Relaxed structures: Fm-3m CaTe(100) on I41/amd HfSiO4(110)

4 cells of CaTe(100) on 3 of HfSiO4(110), with [01-1] along [1-10]; the film is strained by +3.1% and −0.6% in the plane and −0.2% along its normal. The learned potential PET-MAD placed the film on the substrate, for up to three pairs of terminations. DFT then relaxed up to 6 Å on each side of the interface, with the rest of the substrate held and the rest of the film rigid, and the same atoms of each slab alone.

The interface (24 Ca, 24 Hf, 96 O, 24 Si and 24 Te atoms), relaxed in r2SCAN+rVV10:
192
Lattice="-7.7998 5.0152 0 -0.9373 -10.0304 0 0 0 50.4" pbc="T T F"
O -1.862 -6.105 6.947
O -4.15 -1.09 6.947
O -6.438 3.926 6.947
O -2.282 -8.952 6.963
O -4.569 -3.937 6.963
O -6.857 1.078 6.963
Si -2.08 -7.524 7.744
Si -4.368 -2.509 7.744
Si -6.655 2.507 7.744
Hf -5.983 -5.017 8.005
Hf -0.47 -5.017 8.005
Hf -2.758 -0.002 8.005
O -3.43 -7.818 8.696
O -0.745 -7.216 8.714
O -5.717 -2.802 8.696
O -3.033 -2.201 8.714
O -8.005 2.213 8.696
O -5.32 2.815 8.714
O -4.552 -5.437 9.401
O -7.42 -4.588 9.39
O -1.907 -4.588 9.39
O -6.839 -0.422 9.401
O -1.327 -0.422 9.401
O -4.195 0.427 9.39
Si -3.226 -5.014 10.245
Hf -7.125 -2.506 10.213
Hf -1.613 -2.506 10.213
Si -5.513 0.001 10.245
Si -0.001 0.001 10.245
Hf -3.9 2.509 10.213
O -1.069 -8.669 11.102
O -3.089 -6.378 11.097
O -3.356 -3.654 11.102
O -5.377 -1.362 11.097
O -5.644 1.361 11.102
O -7.664 3.653 11.097
O -5.844 -6.38 11.693
O -6.117 -3.652 11.69
O -0.605 -3.652 11.69
O -8.132 -1.365 11.693
O -2.619 -1.365 11.693
O -2.892 1.363 11.69
Hf -2.081 -7.523 12.555
Si -5.981 -5.015 12.555
Si -0.469 -5.015 12.555
Hf -4.369 -2.508 12.555
Si -2.756 0 12.555
Hf -6.656 2.508 12.555
O -7.285 -5.457 13.413
O -1.773 -5.457 13.413
O -4.677 -4.574 13.413
O -4.06 -0.442 13.413
O -6.964 0.442 13.413
O -1.452 0.442 13.413
O -3.533 -7.081 14.015
O -8.429 -2.949 14.015
O -2.916 -2.949 14.015
O -5.821 -2.066 14.015
O -0.308 -2.066 14.015
O -5.204 2.066 14.015
Hf -3.225 -5.015 14.873
Si -7.125 -2.508 14.873
Si -1.612 -2.508 14.873
Hf -5.512 0 14.873
Hf 0 0 14.873
Si -3.9 2.508 14.873
O -4.976 -6.153 15.731
O -6.985 -3.877 15.731
O -1.473 -3.877 15.731
O -7.264 -1.138 15.731
O -1.752 -1.138 15.731
O -3.761 1.138 15.731
O -1.942 -8.893 16.333
O -2.22 -6.153 16.333
O -4.229 -3.877 16.333
O -4.508 -1.138 16.333
O -6.517 1.138 16.333
O -6.795 3.877 16.333
Si -2.081 -7.523 17.191
Hf -5.981 -5.015 17.191
Hf -0.469 -5.015 17.191
Si -4.369 -2.508 17.191
Hf -2.756 0 17.191
Si -6.656 2.508 17.191
O -3.385 -7.965 18.049
O -0.777 -7.081 18.049
O -5.673 -2.949 18.049
O -3.064 -2.066 18.049
O -7.96 2.066 18.049
O -5.352 2.949 18.049
O -4.529 -5.457 18.652
O -7.433 -4.574 18.652
O -1.921 -4.574 18.652
O -6.816 -0.442 18.652
O -1.304 -0.442 18.652
O -4.208 0.442 18.652
Si -3.225 -5.015 19.51
Hf -7.125 -2.508 19.51
Hf -1.612 -2.508 19.51
Si -5.512 0 19.51
Si 0 0 19.51
Hf -3.9 2.508 19.51
O -1.066 -8.659 20.369
O -3.079 -6.375 20.378
O -3.369 -3.656 20.38
O -5.384 -1.371 20.371
O -5.656 1.363 20.37
O -7.659 3.651 20.37
O -5.834 -6.378 20.967
O -6.102 -3.667 20.981
O -0.611 -3.655 20.972
O -2.61 -1.367 20.953
O -8.146 -1.348 20.984
O -2.911 1.369 20.951
Hf -2.059 -7.5 21.845
Si -5.961 -5.028 21.843
Si -2.762 0.001 21.787
Hf -6.658 2.505 21.826
Si -0.483 -5.004 21.851
Hf -4.389 -2.528 21.851
O -4.085 -0.46 22.625
O -1.433 0.465 22.613
O -7.295 -5.45 22.673
O -4.67 -4.621 22.747
O -6.95 0.425 22.688
O -1.775 -5.408 22.754
O -3.5 -7.145 23.29
O -2.949 -2.877 23.299
O -0.287 -2.186 23.304
O -5.228 2.178 23.297
O -8.435 -2.801 23.367
O -5.813 -2.22 23.374
Hf -5.478 0.019 24.043
Hf -0.034 -0.016 24.013
Hf -3.226 -5.018 24.189
Si -1.643 -2.454 24.225
Si -3.871 2.462 24.206
Si -7.125 -2.517 24.379
O -1.551 -0.992 24.925
O -3.942 1.013 24.926
O -4.648 -6.253 25.161
O -7.474 -3.928 25.202
O -1.829 -3.771 25.182
O -6.776 -1.118 25.219
Te -6.688 2.435 27.04
Te -1.487 -6.401 27.366
Te -5.053 -3.767 27.43
Ca -4.544 -7.005 27.487
Ca -1.989 -3.169 27.521
Ca -8.255 -4.395 27.561
Ca -6.075 -0.764 27.575
Te -2.826 -0.091 27.726
Ca -1.388 -6.366 30.621
Ca -5.163 -3.818 30.631
Ca -6.701 2.432 30.629
Te -4.532 -6.953 30.666
Te -8.326 -4.47 30.657
Te -2.008 -3.235 30.68
Te -6.037 -0.697 30.672
Ca -2.814 -0.08 30.715
Ca -4.487 -6.974 33.822
Te -1.328 -6.347 33.822
Ca -8.387 -4.466 33.822
Te -5.228 -3.84 33.822
Ca -2.069 -3.213 33.822
Ca -5.969 -0.705 33.822
Te -2.809 -0.078 33.822
Te -6.709 2.429 33.822
Te -4.487 -6.974 36.995
Ca -1.328 -6.347 36.995
Te -8.387 -4.466 36.995
Ca -5.228 -3.84 36.995
Te -2.069 -3.213 36.995
Te -5.969 -0.705 36.995
Ca -2.809 -0.078 36.995
Ca -6.709 2.429 36.995
Te -1.324 -6.343 40.136
Te -5.224 -3.835 40.136
Te -2.806 -0.074 40.136
Te -6.706 2.434 40.136
Ca -4.48 -6.97 40.186
Ca -8.38 -4.463 40.186
Ca -2.061 -3.209 40.186
Ca -5.961 -0.701 40.186
Ca -1.329 -6.349 43.217
Ca -5.229 -3.841 43.217
Ca -2.81 -0.08 43.217
Ca -6.71 2.428 43.217
Te -4.492 -6.974 43.377
Te -8.391 -4.467 43.377
Te -2.073 -3.213 43.377
Te -5.973 -0.705 43.377

The strained slab of Fm-3m CaTe(100) alone (24 Ca and 24 Te atoms), relaxed in r2SCAN+rVV10:
48
Lattice="-7.7998 5.0152 0 -0.9373 -10.0304 0 0 0 30.24" pbc="T T F"
Te -1.339 -6.348 7.152
Te -5.239 -3.84 7.152
Te -2.821 -0.079 7.152
Te -6.721 2.429 7.152
Ca -4.497 -6.977 7.309
Ca -8.397 -4.469 7.309
Ca -2.079 -3.215 7.309
Ca -5.978 -0.708 7.309
Ca -1.337 -6.348 10.34
Ca -5.237 -3.841 10.34
Ca -2.818 -0.079 10.34
Ca -6.718 2.428 10.34
Te -4.497 -6.973 10.391
Te -8.397 -4.465 10.391
Te -2.079 -3.212 10.391
Te -5.979 -0.704 10.391
Ca -4.498 -6.976 13.534
Te -1.339 -6.349 13.534
Ca -8.398 -4.468 13.534
Te -5.238 -3.842 13.534
Ca -2.079 -3.215 13.534
Ca -5.979 -0.707 13.534
Te -2.82 -0.08 13.534
Te -6.72 2.427 13.534
Te -4.498 -6.976 16.706
Ca -1.339 -6.349 16.706
Te -8.398 -4.468 16.706
Ca -5.238 -3.842 16.706
Te -2.079 -3.215 16.706
Te -5.979 -0.707 16.706
Ca -2.82 -0.08 16.706
Ca -6.72 2.427 16.706
Te -1.335 -6.345 19.847
Te -5.235 -3.837 19.847
Te -2.816 -0.076 19.847
Te -6.716 2.432 19.847
Ca -4.49 -6.972 19.897
Ca -8.39 -4.465 19.897
Ca -2.072 -3.211 19.897
Ca -5.971 -0.703 19.897
Ca -1.339 -6.351 22.928
Ca -5.239 -3.843 22.928
Ca -2.821 -0.082 22.928
Ca -6.721 2.426 22.928
Te -4.502 -6.976 23.088
Te -8.402 -4.469 23.088
Te -2.083 -3.215 23.088
Te -5.983 -0.707 23.088
